Relaxed structures: amorphous SiO2/HfO2 with an oxide layer of 75% Ti and 25% Pa

Each slab has the added oxide between SiO2 below and HfO2 above. Learned potentials melted, quenched and relaxed it. DFT then relaxed only its middle, for up to 12 steps.

A slab (Hf24O113Pa2Si24Ti6), relaxed in r2SCAN:
169
Lattice="10.5 0 0 0 10.5 0 0 0 29" pbc="T T F"
O 4.412 6.795 5.178
O 7.144 5.593 5.279
O 6.762 8.245 5.317
O 9.366 8.758 5.326
O 7.743 0.365 5.511
O 1.712 7.989 5.508
O 1.966 5.513 5.713
Si 6.051 6.814 5.692
O 9.973 4.476 5.76
Si 2.872 6.86 5.898
Si 7.913 9.271 5.906
O 7.751 3.126 6.056
Si 8.308 4.665 6.082
Si 0.274 8.526 6.146
O 5.55 1.588 6.187
Si 7.18 1.645 6.386
Si 0.908 4.649 6.619
O 0.64 10.018 6.637
O 3.124 0.401 6.738
O 1.903 3.441 7.142
Si 4.538 0.977 7.305
O 5.881 6.712 7.304
O 10.245 7.582 7.345
O 8.402 5.485 7.48
O 3.268 7.054 7.476
Si 1.796 0.036 7.608
O 7.734 9.245 7.555
O 4.245 4.676 7.68
O 7.498 1.3 7.965
O 0.429 5.288 8.052
Si 4.544 6.226 8.062
Si 9.655 6.299 8.13
Si 3.195 3.532 8.154
O 5.365 10.351 8.155
O 4.045 2.17 8.263
O 1.057 1.199 8.502
Si 6.973 10.341 8.513
O 2.264 9.379 8.653
O 9.179 6.929 9.512
O 2.72 3.956 9.604
O 4.864 6.503 9.656
Si 0.565 1.107 10.061
O 8.18 3.667 10.062
O 7.129 10.138 10.074
O 9.517 0.653 10.201
Si 2.197 9.155 10.276
O 0.775 2.546 10.75
O 1.483 7.759 10.793
O 3.706 9.303 10.843
O 1.372 10.436 10.845
Si 1.919 3.671 10.953
Si 8.712 7.269 11.001
Si 8.411 10.349 11.043
Si 5.557 6.381 11.13
O 7.241 6.552 11.179
O 1.309 5.094 11.342
O 8.805 8.823 11.411
O 5.459 4.828 11.62
Pa 7.753 3.948 11.81
Si 0.95 6.584 11.831
O 9.796 6.53 11.945
O 3.03 3.088 11.993
O 5.037 7.558 12.132
O 7.996 0.73 12.334
Si 4.465 9.092 12.257
O 6.01 2.366 12.396
O 5.685 10.128 12.57
Si 6.51 0.95 13.038
Ti 4.426 3.613 12.963
O 9.539 3.562 13.091
O 1.552 6.775 13.295
O 3.82 5.185 13.45
O 3.403 9.383 13.456
O 7.293 4.295 13.771
O 4.142 1.681 14.141
O 6.809 1.164 14.647
Ti 8.87 3.846 14.681
Hf 2.407 5.745 14.721
Ti 3.241 0.168 14.776
O 1.798 3.851 14.757
O 1.379 0.589 15.084
O 4.79 3.991 15.424
O 9.694 5.29 15.419
O 0.574 7.801 15.482
O 9.754 2.416 15.611
O 4.836 10.158 15.734
O 9.36 10.166 15.653
O 6.682 5.98 15.768
O 4.112 6.646 15.784
Hf 5.183 2.038 16.001
Hf 1.355 2.477 16.015
Ti 0.522 9.578 15.985
Si 5.184 5.419 16.099
O 2.642 9.107 16.123
Hf 8.235 1.158 16.28
O 7.123 3.052 16.342
O 3.206 1.765 16.513
Ti 10.338 6.544 16.498
Ti 4.266 8.658 16.595
O 1.666 5.619 16.697
O 8.742 7.506 16.752
Si 7.332 6.817 17.001
O 6.78 0.208 17.347
O 6.215 7.935 17.384
O 5.211 5.16 17.717
O 0.418 9.668 17.78
O 0.904 3.09 17.948
O 8.639 2.151 18.124
O 5.342 2.412 18.078
O 7.638 5.682 18.201
Hf 7.049 3.604 18.345
O 10.47 6.168 18.425
O 4.22 9.19 18.393
Hf 1.743 5.038 18.63
Pa 6.619 9.514 19.049
O 2.991 6.62 19.149
Hf 10.056 2.549 19.483
O 3.293 4.015 19.494
Hf 10.036 9.401 19.549
O 8.335 10.448 19.483
Hf 4.709 5.811 19.594
Hf 4.221 2.201 19.71
O 8.601 7.868 19.684
O 8.493 3.957 19.805
Hf 9.078 5.905 19.758
O 2.995 0.603 19.875
Hf 3.034 9.188 19.999
O 0.318 0.763 20.128
O 5.833 4.1 20.109
O 5.66 7.599 20.148
O 1.155 8.246 20.124
O 5.721 0.714 20.165
O 0.5 4.337 20.157
O 4.552 2.466 21.778
O 9.806 2.464 21.754
O 4.551 5.965 21.776
O 9.805 5.963 21.754
O 4.551 9.464 21.777
O 9.805 9.464 21.754
O 1.834 2.458 21.963
O 7.079 2.467 21.961
O 1.833 5.96 21.96
O 7.078 5.964 21.962
O 1.834 9.46 21.963
O 7.077 9.465 21.964
Hf 0.72 0.709 22.242
Hf 0.72 4.209 22.239
Hf 0.719 7.71 22.239
Hf 5.964 0.716 22.259
Hf 5.964 4.215 22.26
Hf 5.964 7.714 22.259
Hf 8.556 2.464 23.341
Hf 8.556 5.963 23.341
Hf 8.555 9.463 23.341
Hf 3.299 2.458 23.361
Hf 3.298 5.959 23.358
Hf 3.3 9.459 23.361
O 4.595 0.713 23.733
O 9.847 0.714 23.709
O 4.595 4.213 23.735
O 9.85 4.211 23.709
O 4.595 7.71 23.734
O 9.849 7.714 23.708
O 2.151 0.708 23.782
O 7.408 0.717 23.776
O 2.152 4.209 23.776
O 7.41 4.216 23.777
O 2.151 7.708 23.777
O 7.409 7.713 23.776

A slab (Hf24O113Pa2Si24Ti6), relaxed in r2SCAN:
169
Lattice="10.5 0 0 0 10.5 0 0 0 29" pbc="T T F"
O 4.008 6.889 5.253
O 0.987 2.714 5.391
O 1.86 5.415 5.379
O 1.375 8.033 5.436
O 0.278 0.039 5.583
O 5.607 4.732 5.623
O 6.736 7.254 5.637
Si 2.464 6.873 5.849
O 9.162 8.438 5.791
Si 5.41 6.345 5.947
O 5.872 1.86 5.974
Si 0.933 4.253 6.012
O 9.908 4.815 6.118
Si 0.179 8.973 6.09
Si 1.073 1.298 6.242
O 6.916 9.828 6.236
Si 6.163 3.413 6.44
Si 7.649 8.38 6.428
O 2.594 0.757 6.463
O 7.766 3.491 6.459
Si 6.219 0.589 6.971
Si 8.824 4.387 7.258
O 1.383 4.031 7.542
O 5.21 6.527 7.545
O 2.664 7.051 7.469
O 4.829 0.07 7.667
O 0.377 8.959 7.688
O 0.527 1.597 7.772
Si 3.307 0.58 7.918
O 5.564 3.476 7.941
O 8.032 5.595 7.938
O 7.77 8.082 8.039
O 7.292 1.156 8.083
Si 3.836 6.4 8.396
O 3.392 2.081 8.541
Si 0.557 3.048 8.521
O 9.531 3.603 8.499
O 3.46 4.846 8.519
Si 4.21 3.451 8.805
O 2.446 10.055 8.881
Si 7.942 6.795 8.992
Si 1.142 9.128 9.093
Si 7.364 1.187 9.696
O 1.328 7.631 9.725
O 4.164 7.066 9.835
O 9.255 7.079 9.864
O 1.143 3.022 10.024
O 6.736 6.422 9.983
O 8.918 1.076 10.089
O 0.307 9.879 10.248
O 6.53 10.44 10.322
O 4.525 3.521 10.382
O 6.781 2.447 10.509
Si 0.157 6.931 10.632
O 0.331 5.346 10.816
Si 5.455 6.907 10.832
Si 9.579 10.473 11.06
Si 1.121 4.034 11.303
Si 5.426 2.649 11.388
O 5.869 8.304 11.508
O 8.488 9.341 11.486
Si 6.876 9.535 11.618
O 4.627 1.281 11.771
O 2.549 4.521 11.844
O 5.124 5.934 12.061
O 0.198 7.686 12.06
O 10.07 0.72 12.407
O 0.419 3.288 12.55
O 5.759 3.403 12.784
O 2.384 9.917 12.752
Ti 3.593 5.477 12.96
Ti 3.529 0.8 13.146
Ti 1.525 8.359 13.114
Si 10.007 2.12 13.222
O 2.715 7.048 13.188
O 6.646 10.039 13.155
O 8.548 2.803 13.266
O 2.7 2.253 13.608
Ti 7.121 3.651 13.995
O 3.522 4.682 14.561
O 4.603 0.471 14.654
O 0.18 1.783 14.659
O 7.251 5.33 14.72
O 0.719 8.577 14.754
Ti 5.913 9.586 14.753
O 4.653 8.288 14.971
O 0.846 5.235 15.168
Pa 1.89 3.418 15.26
O 6.946 2.644 15.447
O 7.271 8.365 15.728
O 8.906 0.14 15.762
O 2.288 0.59 15.848
Hf 0.441 10.417 15.81
Hf 0.647 6.896 16.258
O 6.209 0.04 16.418
Hf 7.137 6.359 16.394
O 2.596 7.275 16.416
Si 4.051 7.9 16.447
Hf 4.068 0.855 16.719
O 3.258 2.847 16.841
Ti 7.835 9.784 16.816
O 9.085 6.39 16.865
O 0.513 3.159 17.014
O 5.194 6.988 17.145
O 10.478 8.725 17.108
Hf 7.025 2.948 17.362
O 6.186 4.747 17.356
O 4.043 9.292 17.355
O 0.331 0.599 17.749
O 5.344 2.107 17.864
O 0.765 6.041 18.136
O 8.665 3.913 18.212
O 7.997 1.405 18.43
O 3.427 5.199 18.623
O 8.164 9.28 18.629
O 3.291 0.902 18.737
Pa 10.297 2.454 18.71
O 7.303 6.487 18.791
Hf 3.783 2.972 18.89
Hf 9.175 5.89 18.908
Hf 5.368 5.918 19.005
Hf 0.126 9.3 19.002
O 1.984 8.854 19.281
O 1.861 3.361 19.418
Hf 3.815 9.513 19.412
Hf 1.773 5.361 19.66
Hf 7.608 0.121 19.892
O 5.59 0.24 19.913
O 5.189 4.07 19.946
O 10.048 7.545 19.913
O 4.781 7.69 19.89
O 9.892 0.516 20.015
O 10.305 4.463 19.984
O 3.516 2.367 21.585
O 8.766 2.371 21.574
O 3.516 5.867 21.585
O 8.77 5.873 21.571
O 3.512 9.374 21.586
O 8.766 9.381 21.571
O 0.798 2.372 21.777
O 6.044 2.369 21.779
O 0.798 5.869 21.773
O 6.044 5.872 21.771
O 0.795 9.373 21.778
O 6.042 9.372 21.773
Hf 4.927 0.621 22.069
Hf 10.181 0.624 22.059
Hf 4.93 4.12 22.066
Hf 10.183 4.12 22.056
Hf 4.929 7.621 22.066
Hf 10.185 7.621 22.055
Hf 2.267 2.368 23.171
Hf 7.521 2.37 23.162
Hf 2.266 5.866 23.169
Hf 7.52 5.872 23.156
Hf 2.265 9.37 23.172
Hf 7.519 9.372 23.157
O 3.563 0.62 23.547
O 8.815 0.624 23.534
O 3.564 4.116 23.541
O 8.814 4.122 23.527
O 3.564 7.619 23.542
O 8.817 7.624 23.524
O 1.12 0.622 23.592
O 6.373 0.619 23.59
O 1.119 4.121 23.593
O 6.375 4.124 23.587
O 1.122 7.618 23.587
O 6.375 7.623 23.585

A slab (Hf24O113Pa2Si24Ti6), relaxed in r2SCAN:
169
Lattice="10.5 0 0 0 10.5 0 0 0 29" pbc="T T F"
O 7.545 0.778 5.156
O 10.329 0.141 5.272
O 1.851 8.677 5.384
O 4.796 1.503 5.5
O 2.276 0.732 5.65
O 2.401 5.958 5.602
O 6.737 3.185 5.668
Si 8.825 0.057 5.885
Si 6.364 1.635 5.913
O 4.416 7.71 5.885
O 8.548 8.969 5.879
Si 2.773 7.508 6.037
Si 1.202 10.078 5.977
O 6.147 5.694 6.08
O 2.776 3.269 6.16
Si 3.366 1.736 6.267
O 0.393 4.509 6.616
Si 2.027 4.667 6.57
Si 6.69 4.343 6.78
O 9.346 6.672 6.821
Si 5.548 6.995 6.841
Si 8.456 7.984 7.145
O 8.212 4.478 7.323
O 8.913 0.657 7.417
Si 9.656 5.201 7.431
O 6.854 7.806 7.353
O 6.475 1.238 7.495
O 2.497 7.604 7.637
O 0.888 9.844 7.568
O 3.584 1.217 7.782
O 5.593 3.934 7.923
O 2.55 5.073 8.058
O 4.798 6.534 8.202
O 9.142 8.653 8.45
Si 7.773 1.135 8.479
Si 3.217 6.475 8.548
Si 0.05 9.358 8.87
O 10.115 5.268 8.979
O 8.372 2.38 9.304
Si 3.821 1.267 9.367
Si 5.442 3.903 9.55
O 7.188 0.05 9.601
O 4.8 2.466 9.84
O 10.194 0.083 9.858
O 0.852 8.346 9.852
O 4.538 10.43 9.904
O 2.353 1.451 10.004
O 2.918 6.848 10.084
O 1.248 3.793 10.267
O 6.875 4.148 10.328
O 4.661 5.071 10.305
Si 0.072 4.859 10.439
O 5.754 8.274 10.535
Si 5.964 9.885 10.463
Si 8.149 3.202 10.695
Si 1.601 7.349 10.872
Si 1.615 2.44 11.043
O 9.292 4.224 11.168
O 0.584 6.15 11.23
Si 10.462 0.234 11.456
O 0.209 1.839 11.618
Pa 5.722 6.431 11.719
O 7.888 2.22 11.937
O 7.747 7.337 11.887
O 1.42 10.223 11.911
O 6.169 10.339 12.083
O 2.66 2.818 12.185
O 2.118 7.861 12.316
O 9.346 9.907 12.285
O 5.241 2.809 12.684
O 3.8 5.245 12.845
Si 3.841 3.583 12.927
Ti 8.659 8.317 12.999
Si 2.115 9.328 13.041
O 3.635 9.856 13.214
O 6.573 5.284 13.308
O 5.177 7.646 13.312
Ti 5.332 9.441 13.521
Pa 6.808 1.761 13.673
O 9.854 7.13 13.699
O 1.083 5.111 14.14
O 7.49 8.871 14.343
O 1.361 9.412 14.444
O 3.474 3.516 14.488
Ti 2.785 5.592 14.559
Si 10.182 5.804 14.576
O 5.693 0.32 14.73
O 8.972 4.734 14.671
O 8.303 0.99 14.919
Ti 7.165 4.926 14.974
O 2.526 7.22 15.236
O 6.219 3.314 15.323
Ti 8.173 9.882 15.803
O 10.42 6.433 16.073
Hf 1.074 8.36 16.088
O 9.74 9.189 16.058
O 6.802 6.089 16.23
Hf 4.302 3.273 16.289
O 3.316 5.103 16.302
O 2.935 1.886 16.553
O 1.9 9.62 17.542
O 7.582 9.681 17.601
O 5.123 1.908 17.837
O 7.968 1.72 17.911
O 8.404 4.506 17.903
Hf 3.312 0.627 17.99
O 1.372 4.531 17.965
O 4.929 4.454 17.962
Hf 10.108 5.654 18
O 4.864 6.976 18.029
O 4.919 9.918 17.984
O 1.172 7.169 18.122
Hf 3.121 5.889 18.269
Hf 6.712 5.971 18.28
Ti 6.564 0.783 18.433
O 8.708 7.06 18.41
O 3.02 2.157 19.365
O 10.195 2.222 19.442
Hf 8.381 3.093 19.381
Hf 4.871 8.498 19.425
Hf 1.522 8.736 19.422
Hf 8.264 8.764 19.358
Hf 4.907 3.221 19.538
Hf 1.299 3.302 19.532
O 3.104 7.443 19.691
O 6.637 7.485 19.675
O 10.134 9.468 19.785
O 6.573 2.071 19.905
O 6.61 4.649 19.885
O 3.191 4.692 19.918
O 10.184 4.82 19.922
O 3.081 10.005 19.891
O 6.655 10.003 19.935
O 1.379 3.537 21.577
O 4.88 3.537 21.575
O 8.383 3.539 21.573
O 1.372 8.788 21.57
O 4.881 8.787 21.57
O 8.391 8.789 21.57
O 1.379 0.815 21.764
O 4.88 0.812 21.765
O 8.382 0.815 21.761
O 1.378 6.063 21.766
O 4.879 6.062 21.767
O 8.38 6.065 21.762
Hf 3.127 4.948 22.06
Hf 6.63 4.948 22.056
Hf 10.128 4.946 22.057
Hf 3.127 10.201 22.053
Hf 6.633 10.2 22.051
Hf 10.13 10.196 22.055
Hf 1.379 2.281 23.159
Hf 4.881 2.284 23.156
Hf 8.382 2.282 23.155
Hf 1.377 7.535 23.154
Hf 4.88 7.534 23.153
Hf 8.382 7.534 23.152
O 3.13 3.577 23.532
O 6.632 3.576 23.527
O 10.126 3.574 23.531
O 3.126 8.828 23.521
O 6.633 8.827 23.521
O 10.131 8.826 23.532
O 3.13 1.135 23.58
O 6.631 1.135 23.579
O 10.13 1.131 23.582
O 3.128 6.388 23.582
O 6.63 6.387 23.58
O 10.127 6.383 23.582

A slab (Hf24O113Pa2Si24Ti6), relaxed in r2SCAN:
169
Lattice="10.5 0 0 0 10.5 0 0 0 29" pbc="T T F"
O 3.939 5.173 5.203
O 6.318 6.711 5.18
O 1.421 1.264 5.434
O 8.316 8.392 5.359
O 9.181 1.003 5.5
O 1.202 4.577 5.499
O 3.978 0.631 5.635
O 0.269 9.429 5.635
O 8.992 4.563 5.697
O 10.44 6.802 5.706
O 5.67 9.144 5.667
O 6.534 1.057 5.859
Si 5.37 5.598 5.872
Si 6.825 8.054 5.942
Si 0.126 0.5 6.018
O 6.305 4.277 6.028
Si 2.709 4.539 6.091
Si 9.786 8.22 6.065
Si 10.389 5.257 6.179
Si 5.329 0.082 6.309
Si 2.78 1.459 6.303
O 3.137 3.019 6.388
Si 7.97 1.132 6.582
Si 7.769 4.099 6.687
O 8.038 2.604 7.217
O 4.993 6.322 7.273
O 2.613 5.385 7.475
O 0.086 0.824 7.63
O 7.034 8.044 7.571
O 9.595 8.329 7.681
O 8.042 10.459 7.694
O 2.591 0.856 7.804
O 10.423 5.112 7.814
O 5.168 0.045 7.932
O 7.86 4.992 8.036
Si 3.793 6.082 8.316
Si 8.206 8.943 8.259
Si 1.27 0.757 8.731
Si 9.235 4.966 8.906
O 3.266 7.262 9.242
O 4.335 4.906 9.317
O 1.153 9.801 9.414
Si 5.295 10.374 9.52
O 9.537 3.699 9.821
O 5.2 8.774 9.835
O 6.705 0.614 9.887
O 1.27 1.896 9.884
O 6.222 3.134 9.929
O 9.11 6.221 9.934
O 8.078 8.922 9.913
Si 5.469 4.492 10.353
O 6.599 5.645 10.419
Si 3.983 7.951 10.538
O 4.286 0.557 10.614
Si 6.786 1.917 10.83
Si 1.385 9.407 10.955
Si 7.995 6.036 11.083
O 2.897 8.944 11.161
O 8.292 2.13 11.344
Si 9.256 3.391 11.378
Si 1.248 1.827 11.514
O 0.471 8.198 11.5
Si 7.676 8.97 11.535
O 4.4 6.969 11.746
O 1.016 0.239 11.848
O 4.875 4.3 11.848
O 7.711 7.347 11.969
O 0.1 2.865 12.085
O 8.571 4.774 12.051
O 6.255 9.597 12.081
O 6.009 1.783 12.229
O 2.537 2.341 12.3
Ti 4.894 0.369 12.379
O 8.825 9.584 12.507
Ti 4.657 5.644 13.016
Ti 10.269 8.586 13.125
O 3.733 9.846 13.488
O 9.678 7.042 13.779
O 6.222 5.731 13.938
O 4.412 1.714 14.037
O 3.316 4.865 13.986
Hf 2.796 2.975 14.158
O 1.128 9.037 14.254
Hf 8.135 6.04 14.427
Ti 2.765 9.512 14.889
O 1.79 0.909 15.026
O 9.104 4.529 15.314
O 3.596 7.781 15.333
O 1.115 3.364 15.399
Si 4.789 1.615 15.621
O 9.372 1.815 15.608
O 6.345 1.981 15.843
O 1.167 6.493 15.923
O 4.159 0.163 16.096
O 3.826 2.896 16.073
Ti 0.711 1.678 16.163
Ti 0.424 4.977 16.229
O 8.019 6.841 16.166
Pa 8.059 2.97 16.669
Pa 3.059 7.026 17.096
O 2.166 9.026 17.152
O 1.762 4.603 17.588
O 2.048 1.663 17.677
O 9.829 5.229 17.791
O 10.105 1.3 17.872
O 4.372 5.156 17.944
O 7.445 8.794 17.947
O 7.05 4.213 17.951
Hf 8.687 7.064 17.982
O 4.56 8.533 18.013
O 9.972 8.669 18.015
O 4.612 1.584 18.143
Hf 3.441 3.322 18.117
Hf 3.505 10.312 18.075
O 7.51 1.508 18.218
Hf 8.659 10.32 18.519
O 1.963 6.915 18.983
O 7.226 6.681 19.293
Hf 0.691 4.967 19.406
Hf 5.821 5.187 19.378
Hf 6.038 8.494 19.44
Hf 0.867 8.569 19.449
Hf 6.01 1.402 19.548
Hf 0.877 1.618 19.454
O 2.018 10.284 19.524
O 2.138 3.307 19.698
O 5.007 3.324 19.887
O 10.085 3.312 19.898
O 10.066 6.796 19.909
O 4.751 10.275 19.885
O 4.82 6.842 20.011
O 7.25 10.244 19.956
O 10.026 10.335 20.002
O 0.719 1.548 21.59
O 5.97 1.549 21.592
O 0.72 5.058 21.587
O 5.97 5.054 21.591
O 0.721 8.555 21.589
O 5.97 8.555 21.591
O 3.442 1.558 21.785
O 8.692 1.559 21.785
O 3.443 5.058 21.786
O 8.691 5.058 21.784
O 3.442 8.557 21.784
O 8.694 8.556 21.785
Hf 4.557 3.308 22.078
Hf 9.805 3.309 22.074
Hf 4.557 6.809 22.075
Hf 9.808 6.808 22.072
Hf 4.558 10.308 22.074
Hf 9.808 10.308 22.072
Hf 1.972 1.555 23.174
Hf 7.222 1.555 23.176
Hf 1.971 5.057 23.174
Hf 7.222 5.057 23.176
Hf 1.972 8.556 23.174
Hf 7.224 8.556 23.175
O 0.679 3.309 23.543
O 5.929 3.307 23.549
O 0.678 6.809 23.546
O 5.929 6.811 23.547
O 0.678 10.307 23.546
O 5.93 10.308 23.547
O 3.119 3.307 23.602
O 8.37 3.309 23.601
O 3.119 6.807 23.599
O 8.371 6.805 23.6
O 3.119 10.307 23.598
O 8.37 10.306 23.598

A slab (Hf24O113Pa2Si24Ti6), relaxed in r2SCAN:
169
Lattice="10.5 0 0 0 10.5 0 0 0 29" pbc="T T F"
O 1.486 5.811 5.093
O 2.027 2.975 5.348
O 1.448 0.438 5.386
O 0.643 8.482 5.449
O 9.312 0.175 5.767
O 3.98 1.221 5.764
O 10.128 4.132 5.845
Si 1.259 4.335 5.806
O 6.756 0.891 5.929
Si 1.515 7.2 6.002
O 5.111 9.277 6.01
Si 0.287 9.986 6.008
Si 2.407 1.551 6.082
O 3.102 7.544 6.215
Si 5.26 0.381 6.335
Si 8.188 0.898 6.741
Si 4.492 8.036 6.893
O 7.865 5.227 7.022
O 8.543 2.497 7.068
Si 9.067 4.085 7.101
O 5.612 6.841 7.089
O 1.867 4.511 7.309
O 0.76 6.857 7.408
O 0.387 9.993 7.632
O 2.063 1.444 7.713
O 5.217 0.581 7.935
Si 6.961 6.324 7.888
O 8.077 10.421 8.087
Si 0.943 5.465 8.229
O 7.754 7.709 8.32
O 10.018 4.666 8.352
O 4.125 8.691 8.35
Si 0.948 0.635 8.633
Si 4.861 9.972 9.043
Si 7.731 9.181 9.056
O 10.31 1.663 9.2
O 6.6 5.37 9.235
O 1.412 5.862 9.696
O 6.245 9.393 9.662
O 8.512 3.695 9.925
O 1.566 10.322 9.89
O 4.12 0.189 10.237
O 8.798 9.369 10.247
Si 9.541 2.515 10.373
Si 7.229 4.518 10.532
Si 2.69 0.327 10.909
Si 1.912 5.823 11.22
O 8.61 1.568 11.302
O 2.434 1.834 11.308
O 0.214 3.2 11.255
O 6.546 3.245 11.415
O 2.65 4.381 11.353
O 2.74 7.158 11.521
O 7.496 5.696 11.623
O 9.85 7.584 11.658
Si 1.701 3.16 11.834
Si 9.111 9.026 11.781
Si 7.485 2.187 12.333
O 5.393 7.228 12.268
O 2.862 9.958 12.279
O 0.773 5.66 12.39
O 7.727 8.673 12.618
Ti 3.838 7.973 12.734
O 10.037 9.977 12.698
Si 10.22 6.728 12.955
Ti 6.999 6.827 13.016
O 6.892 0.915 13.166
O 8.293 3.18 13.366
O 1.712 3.115 13.463
Si 3.327 0.151 13.76
O 3.866 1.685 13.817
O 8.946 6.163 13.804
O 4.571 9.607 13.933
O 3.899 4.46 14.133
O 0.37 7.703 14.126
O 6.534 5.14 14.216
Ti 7.045 9.802 14.237
Si 3.093 3.052 14.299
O 3.523 7.316 14.312
O 6.489 7.905 14.593
Hf 0.08 9.86 14.637
O 1.977 10.486 14.567
Ti 8.288 4.264 14.793
Si 5.187 4.838 15.078
O 8.572 9.747 15.088
O 10.342 1.316 15.348
O 10.179 4.401 15.318
Hf 4.709 8.303 15.691
O 2.655 2.821 15.879
O 5.267 3.408 15.866
O 6.138 9.982 15.977
O 7.898 3.082 16.07
Pa 10.346 6.694 16.118
O 5.153 6.07 16.18
O 8.322 5.945 16.4
Pa 0.349 2.786 16.538
O 1.664 5.775 16.456
O 0.369 8.731 16.479
O 3.344 9.451 16.525
Ti 4.175 2.684 17.125
Hf 6.747 6.376 17.623
O 5.575 8.082 17.625
Hf 7.009 9.772 17.749
O 5.722 1.666 17.762
O 9.391 3.782 17.86
O 0.656 1.224 18.041
O 3.311 1.178 18.044
O 8.173 8.07 18.012
O 8.355 0.82 18.061
Hf 7.511 2.758 18.124
O 3.93 4.269 18.077
Hf 2.214 9.864 18.054
O 6.554 4.486 18.223
Hf 2.323 5.74 18.37
O 2.854 7.797 18.374
O 0.278 6.499 18.56
O 1.266 4.118 18.927
O 0.497 9.468 19.274
O 5.853 9.846 19.37
Hf 9.818 0.728 19.496
O 5.781 6.336 19.507
Hf 4.535 7.955 19.503
Hf 9.603 7.982 19.507
Hf 4.706 1.086 19.577
Hf 9.978 4.58 19.563
Ti 5.088 4.271 19.736
O 6.166 2.76 19.92
O 3.358 9.838 19.917
O 8.927 2.687 19.969
O 8.736 6.173 20.05
O 3.706 2.833 20.121
O 3.376 6.111 20.093
O 8.601 9.701 20.076
O 4.653 0.966 21.679
O 9.9 0.975 21.667
O 4.657 4.468 21.677
O 9.902 4.472 21.671
O 4.657 7.96 21.682
O 9.905 7.969 21.672
O 2.127 0.961 21.863
O 7.373 0.976 21.871
O 2.127 4.46 21.865
O 7.375 4.477 21.876
O 2.131 7.959 21.87
O 7.375 7.972 21.874
Hf 3.243 2.712 22.156
Hf 8.489 2.725 22.156
Hf 3.245 6.208 22.16
Hf 8.491 6.224 22.16
Hf 3.243 9.711 22.161
Hf 8.488 9.724 22.154
Hf 0.653 0.963 23.251
Hf 5.905 0.97 23.265
Hf 0.654 4.461 23.254
Hf 5.904 4.471 23.267
Hf 0.655 7.961 23.255
Hf 5.906 7.968 23.269
O 4.61 2.72 23.634
O 9.861 2.72 23.627
O 4.607 6.212 23.642
O 9.859 6.219 23.633
O 4.607 9.717 23.64
O 9.857 9.724 23.625
O 1.802 2.709 23.678
O 7.053 2.722 23.686
O 1.8 6.208 23.679
O 7.052 6.224 23.692
O 1.798 9.71 23.678
O 7.05 9.722 23.684
